Relaxed structures: I41md NbP(101) on P63/mmc CaIn2P2(0001)

4 cells of NbP(101) on 6 of CaIn2P2(0001), with [010] along [1-100]; the film is strained by +4.8% and +1.9% in the plane and −2.4% along its normal. The learned potential PET-MAD placed the film on the substrate, for up to three pairs of terminations. DFT then relaxed up to 6 Å on each side of the interface, with the rest of the substrate held and the rest of the film rigid, and the same atoms of each slab alone.

The interface (18 Ca, 36 In, 32 Nb and 68 P atoms), relaxed in r2SCAN+rVV10:
154
Lattice="0 6.9899 0 -12.1068 0 0 0 0 50.4" pbc="T T F"
In -10.089 1.164 6.659
In -6.054 1.164 6.659
In -2.018 1.164 6.659
In -8.072 4.659 6.659
In -4.036 4.659 6.659
In 0 4.659 6.659
P -8.07 2.332 7.915
P -4.035 2.332 7.915
P 0.001 2.332 7.915
P -10.088 5.827 7.915
P -6.053 5.827 7.915
P -2.017 5.827 7.915
Ca -12.105 0.003 9.643
Ca -8.069 0.003 9.643
Ca -4.034 0.003 9.643
Ca -10.087 3.498 9.643
Ca -6.052 3.498 9.643
Ca -2.016 3.498 9.643
P -10.089 1.165 11.461
P -6.053 1.165 11.461
P -2.018 1.165 11.461
P -8.071 4.66 11.461
P -4.036 4.66 11.461
P 0 4.66 11.461
In -8.071 2.33 12.638
In -4.036 2.33 12.638
In 0 2.33 12.638
In -10.089 5.825 12.638
In -6.053 5.825 12.638
In -2.018 5.825 12.638
In -8.071 2.33 15.417
In -4.036 2.33 15.417
In 0 2.33 15.417
In -10.089 5.825 15.417
In -6.053 5.825 15.417
In -2.018 5.825 15.417
P -10.089 1.165 16.594
P -6.053 1.165 16.594
P -2.018 1.165 16.594
P -8.071 4.66 16.594
P -4.036 4.66 16.594
P 0 4.66 16.594
Ca -8.071 0 18.383
Ca -4.036 0 18.383
Ca 0 0 18.383
Ca -10.089 3.495 18.383
Ca -6.053 3.495 18.383
Ca -2.018 3.495 18.383
P -8.071 2.33 20.172
P -4.036 2.33 20.172
P 0 2.33 20.172
P -10.089 5.825 20.172
P -6.053 5.825 20.172
P -2.018 5.825 20.172
In -10.089 1.165 21.349
In -6.053 1.165 21.349
In -2.018 1.165 21.349
In -8.071 4.66 21.349
In -4.036 4.66 21.349
In 0 4.66 21.349
In -10.089 1.165 24.128
In -6.053 1.165 24.128
In -2.018 1.165 24.128
In -8.071 4.66 24.128
In -4.036 4.66 24.128
In 0 4.66 24.128
P -8.071 2.33 25.305
P -4.036 2.33 25.305
P 0 2.33 25.305
P -10.089 5.825 25.305
P -6.053 5.825 25.305
P -2.018 5.825 25.305
Ca -8.059 0.001 27.085
Ca -4.04 0.017 27.105
Ca -10.087 3.484 27.072
Ca -6.062 3.494 27.092
Ca -2.003 3.457 27.077
Ca -12.097 6.979 27.098
P -12.035 4.614 28.789
P -4.047 4.599 28.791
P -8.135 4.746 28.804
P -10.056 1.013 28.938
P -2.085 1.19 28.923
P -5.957 1.236 29.035
In -8.112 2.391 29.842
In -2.016 5.761 29.787
In -12.045 2.251 30.032
In -6.016 5.817 30.044
In -4.005 2.493 30.421
In -10.084 5.671 30.385
P -7.728 3.191 32.221
P -1.69 5.02 32.202
P -7.769 6.742 32.243
P -1.67 1.452 32.347
Nb -5.932 1.385 32.654
Nb -11.99 6.809 32.735
Nb -12.071 3.217 32.791
Nb -6.022 4.992 32.804
Nb -3.042 3.192 33.439
Nb -9.091 5.004 33.443
Nb -9.071 1.468 33.504
Nb -3.036 6.735 33.505
P -5.393 3.157 34.414
P -11.432 5.021 34.438
P -5.382 6.746 34.448
P -11.411 1.487 34.465
P -2.591 1.484 35.303
P -8.648 3.232 35.282
P -2.602 4.967 35.28
P -8.639 6.717 35.296
Nb -6.804 1.475 35.759
Nb -0.736 3.238 35.753
Nb -6.788 4.968 35.751
Nb -0.747 6.723 35.758
Nb -10.044 1.482 36.578
Nb -3.994 3.221 36.558
Nb -10.04 4.977 36.564
Nb -3.997 6.719 36.571
P -0.281 1.48 37.591
P -6.334 3.228 37.591
P -0.281 4.975 37.591
P -6.334 6.722 37.591
P -3.541 1.478 38.407
P -9.594 3.225 38.407
P -3.541 4.973 38.407
P -9.594 6.72 38.407
Nb -7.747 1.481 38.87
Nb -1.693 3.228 38.87
Nb -7.747 4.976 38.87
Nb -1.693 6.723 38.87
Nb -10.973 1.478 39.702
Nb -4.92 3.225 39.702
Nb -10.973 4.973 39.702
Nb -4.92 6.72 39.702
P -1.243 1.481 40.659
P -7.297 3.228 40.659
P -1.243 4.976 40.659
P -7.297 6.723 40.659
P -4.476 1.478 41.596
P -10.53 3.226 41.596
P -4.476 4.973 41.596
P -10.53 6.721 41.596
Nb -8.62 1.482 42.035
Nb -2.567 3.23 42.035
Nb -8.62 4.977 42.035
Nb -2.567 6.724 42.035
Nb -12.011 1.476 42.649
Nb -5.958 3.224 42.649
Nb -12.011 4.971 42.649
Nb -5.958 6.719 42.649
P -1.993 1.483 43.817
P -8.046 3.231 43.817
P -1.993 4.978 43.817
P -8.046 6.726 43.817

The strained slab of I41md NbP(101) alone (32 Nb and 32 P atoms), relaxed in r2SCAN+rVV10:
64
Lattice="0 6.9899 0 -12.1068 0 0 0 0 25.6" pbc="T T F"
P -1.652 1.457 7.006
P -7.705 3.204 7.007
P -1.652 4.952 7.007
P -7.705 6.699 7.006
Nb -5.99 1.457 7.496
Nb -12.044 3.204 7.496
Nb -5.99 4.952 7.496
Nb -12.044 6.7 7.496
Nb -9.049 1.456 8.225
Nb -2.995 3.204 8.225
Nb -9.048 4.951 8.225
Nb -2.995 6.699 8.225
P -11.412 1.457 9.193
P -5.359 3.204 9.192
P -11.412 4.952 9.192
P -5.359 6.699 9.193
P -2.586 1.456 10.057
P -8.64 3.204 10.057
P -2.586 4.951 10.057
P -8.64 6.699 10.057
Nb -6.784 1.456 10.504
Nb -0.731 3.204 10.504
Nb -6.785 4.951 10.504
Nb -0.731 6.699 10.504
Nb -10.044 1.456 11.323
Nb -3.991 3.203 11.323
Nb -10.044 4.951 11.323
Nb -3.991 6.698 11.323
P -0.28 1.456 12.348
P -6.333 3.204 12.348
P -0.28 4.951 12.348
P -6.333 6.699 12.348
P -3.54 1.454 13.164
P -9.594 3.202 13.164
P -3.54 4.949 13.164
P -9.594 6.697 13.164
Nb -7.746 1.457 13.626
Nb -1.693 3.205 13.626
Nb -7.746 4.952 13.626
Nb -1.693 6.699 13.626
Nb -10.973 1.454 14.459
Nb -4.919 3.202 14.459
Nb -10.973 4.949 14.459
Nb -4.919 6.697 14.459
P -1.243 1.457 15.416
P -7.296 3.205 15.416
P -1.243 4.952 15.416
P -7.296 6.7 15.416
P -4.476 1.455 16.353
P -10.529 3.202 16.353
P -4.476 4.949 16.353
P -10.529 6.697 16.353
Nb -8.619 1.458 16.792
Nb -2.566 3.206 16.792
Nb -8.619 4.953 16.792
Nb -2.566 6.701 16.792
Nb -12.011 1.453 17.406
Nb -5.957 3.2 17.406
Nb -12.011 4.948 17.406
Nb -5.957 6.695 17.406
P -1.992 1.46 18.574
P -8.045 3.207 18.574
P -1.992 4.955 18.574
P -8.045 6.702 18.574

The interface (18 Ca, 36 In, 32 Nb and 68 P atoms), relaxed in r2SCAN+rVV10:
154
Lattice="0 6.9899 0 -12.1068 0 0 0 0 50.4" pbc="T T F"
In -10.089 1.164 6.92
In -6.054 1.164 6.92
In -2.018 1.164 6.92
In -8.072 4.659 6.92
In -4.036 4.659 6.92
In 0 4.659 6.92
P -8.07 2.332 8.176
P -4.035 2.332 8.176
P 0.001 2.332 8.176
P -10.088 5.827 8.176
P -6.053 5.827 8.176
P -2.017 5.827 8.176
Ca -12.105 0.003 9.904
Ca -8.069 0.003 9.904
Ca -4.034 0.003 9.904
Ca -10.087 3.498 9.904
Ca -6.052 3.498 9.904
Ca -2.016 3.498 9.904
P -10.089 1.165 11.722
P -6.053 1.165 11.722
P -2.018 1.165 11.722
P -8.071 4.66 11.722
P -4.036 4.66 11.722
P 0 4.66 11.722
In -8.071 2.33 12.898
In -4.036 2.33 12.898
In 0 2.33 12.898
In -10.089 5.825 12.898
In -6.053 5.825 12.898
In -2.018 5.825 12.898
In -8.071 2.33 15.678
In -4.036 2.33 15.678
In 0 2.33 15.678
In -10.089 5.825 15.678
In -6.053 5.825 15.678
In -2.018 5.825 15.678
P -10.089 1.165 16.855
P -6.053 1.165 16.855
P -2.018 1.165 16.855
P -8.071 4.66 16.855
P -4.036 4.66 16.855
P 0 4.66 16.855
Ca -8.071 0 18.644
Ca -4.036 0 18.644
Ca 0 0 18.644
Ca -10.089 3.495 18.644
Ca -6.053 3.495 18.644
Ca -2.018 3.495 18.644
P -8.071 2.33 20.433
P -4.036 2.33 20.433
P 0 2.33 20.433
P -10.089 5.825 20.433
P -6.053 5.825 20.433
P -2.018 5.825 20.433
In -10.089 1.165 21.609
In -6.053 1.165 21.609
In -2.018 1.165 21.609
In -8.071 4.66 21.609
In -4.036 4.66 21.609
In 0 4.66 21.609
In -10.089 1.165 24.389
In -6.053 1.165 24.389
In -2.018 1.165 24.389
In -8.071 4.66 24.389
In -4.036 4.66 24.389
In 0 4.66 24.389
P -8.071 2.33 25.566
P -4.036 2.33 25.566
P 0 2.33 25.566
P -10.089 5.825 25.566
P -6.053 5.825 25.566
P -2.018 5.825 25.566
Ca -0.038 6.967 27.326
Ca -8.085 0.011 27.363
Ca -10.095 3.477 27.352
Ca -6.053 3.486 27.354
Ca -2.03 3.482 27.357
Ca -4.07 6.986 27.364
P -10.18 1.184 29.052
P -8.002 4.646 29.117
P -4.072 4.709 29.075
P -2.007 1.1 29.152
P -0.075 4.585 29.16
P -6.178 1.155 29.306
In -10.097 5.827 30.01
In -4.042 2.295 30.144
In -0.063 2.289 30.438
In -8.131 2.446 30.521
In -6.039 5.808 30.543
In -2.091 5.778 30.485
P -3.849 6.904 32.292
P -9.866 1.709 32.369
P -3.851 3.382 32.381
P -9.928 5.192 32.397
P -0.996 1.71 33.019
P -7.085 3.378 32.985
P -1.062 5.202 32.965
P -7.073 6.837 33.086
Nb -5.264 5.153 33.536
Nb -5.251 1.643 33.588
Nb -11.314 3.423 33.563
Nb -11.306 6.922 33.587
Nb -2.393 3.421 34.332
Nb -2.413 6.926 34.324
Nb -8.431 1.636 34.368
Nb -8.441 5.127 34.352
P -10.775 1.672 35.395
P -4.74 3.394 35.385
P -10.799 5.163 35.385
P -4.732 6.883 35.388
P -1.93 1.663 36.171
P -7.979 3.395 36.193
P -1.935 5.164 36.169
P -7.983 6.883 36.194
Nb -6.126 1.649 36.669
Nb -0.083 3.409 36.668
Nb -6.131 5.144 36.674
Nb -0.078 6.905 36.664
Nb -9.368 1.656 37.486
Nb -3.315 3.403 37.486
Nb -9.368 5.151 37.486
Nb -3.315 6.898 37.486
P -11.722 1.654 38.501
P -5.669 3.402 38.501
P -11.722 5.149 38.501
P -5.669 6.897 38.501
P -2.921 1.654 39.324
P -8.974 3.401 39.324
P -2.921 5.149 39.324
P -8.974 6.896 39.324
Nb -7.11 1.656 39.756
Nb -1.057 3.403 39.756
Nb -7.11 5.151 39.756
Nb -1.057 6.898 39.756
Nb -10.314 1.654 40.66
Nb -4.261 3.401 40.66
Nb -10.314 5.149 40.66
Nb -4.261 6.896 40.66
P -0.617 1.656 41.515
P -6.671 3.403 41.515
P -0.617 5.151 41.515
P -6.671 6.898 41.515
P -3.785 1.654 42.653
P -9.838 3.401 42.653
P -3.785 5.149 42.653
P -9.838 6.896 42.653
Nb -7.923 1.657 42.8
Nb -1.869 3.404 42.8
Nb -7.923 5.152 42.8
Nb -1.869 6.899 42.8
Nb -11.455 1.654 43.51
Nb -5.402 3.401 43.51
Nb -11.455 5.149 43.51
Nb -5.402 6.896 43.51

The strained slab of I41md NbP(101) alone (32 Nb and 32 P atoms), relaxed in r2SCAN+rVV10:
64
Lattice="0 6.9899 0 -12.1068 0 0 0 0 25.6" pbc="T T F"
P -9.903 1.621 7.233
P -3.849 3.368 7.233
P -9.902 5.116 7.233
P -3.849 6.863 7.233
P -1.022 1.621 8.013
P -7.075 3.368 8.013
P -1.022 5.115 8.013
P -7.075 6.863 8.013
Nb -5.256 1.621 8.418
Nb -11.309 3.368 8.418
Nb -5.256 5.116 8.418
Nb -11.309 6.863 8.418
Nb -8.466 1.62 9.172
Nb -2.413 3.368 9.172
Nb -8.466 5.115 9.172
Nb -2.413 6.863 9.172
P -10.845 1.62 10.265
P -4.791 3.368 10.265
P -10.845 5.115 10.265
P -4.791 6.863 10.265
P -2.002 1.62 11.083
P -8.055 3.368 11.083
P -2.002 5.115 11.083
P -8.055 6.863 11.083
Nb -6.191 1.62 11.561
Nb -0.138 3.368 11.561
Nb -6.191 5.115 11.561
Nb -0.138 6.862 11.561
Nb -9.431 1.621 12.375
Nb -3.377 3.368 12.375
Nb -9.431 5.115 12.375
Nb -3.377 6.863 12.375
P -11.785 1.619 13.389
P -5.731 3.366 13.389
P -11.785 5.114 13.389
P -5.731 6.861 13.389
P -2.983 1.619 14.212
P -9.037 3.366 14.212
P -2.983 5.114 14.212
P -9.037 6.861 14.212
Nb -7.173 1.62 14.645
Nb -1.119 3.368 14.645
Nb -7.173 5.115 14.645
Nb -1.119 6.863 14.645
Nb -10.377 1.618 15.549
Nb -4.323 3.366 15.549
Nb -10.377 5.113 15.549
Nb -4.323 6.861 15.549
P -0.68 1.621 16.404
P -6.733 3.368 16.404
P -0.68 5.116 16.404
P -6.733 6.863 16.404
P -3.848 1.619 17.542
P -9.901 3.366 17.542
P -3.848 5.113 17.542
P -9.901 6.861 17.542
Nb -7.985 1.621 17.689
Nb -1.932 3.369 17.689
Nb -7.985 5.116 17.689
Nb -1.932 6.864 17.689
Nb -11.518 1.619 18.398
Nb -5.464 3.366 18.398
Nb -11.518 5.113 18.398
Nb -5.464 6.861 18.398
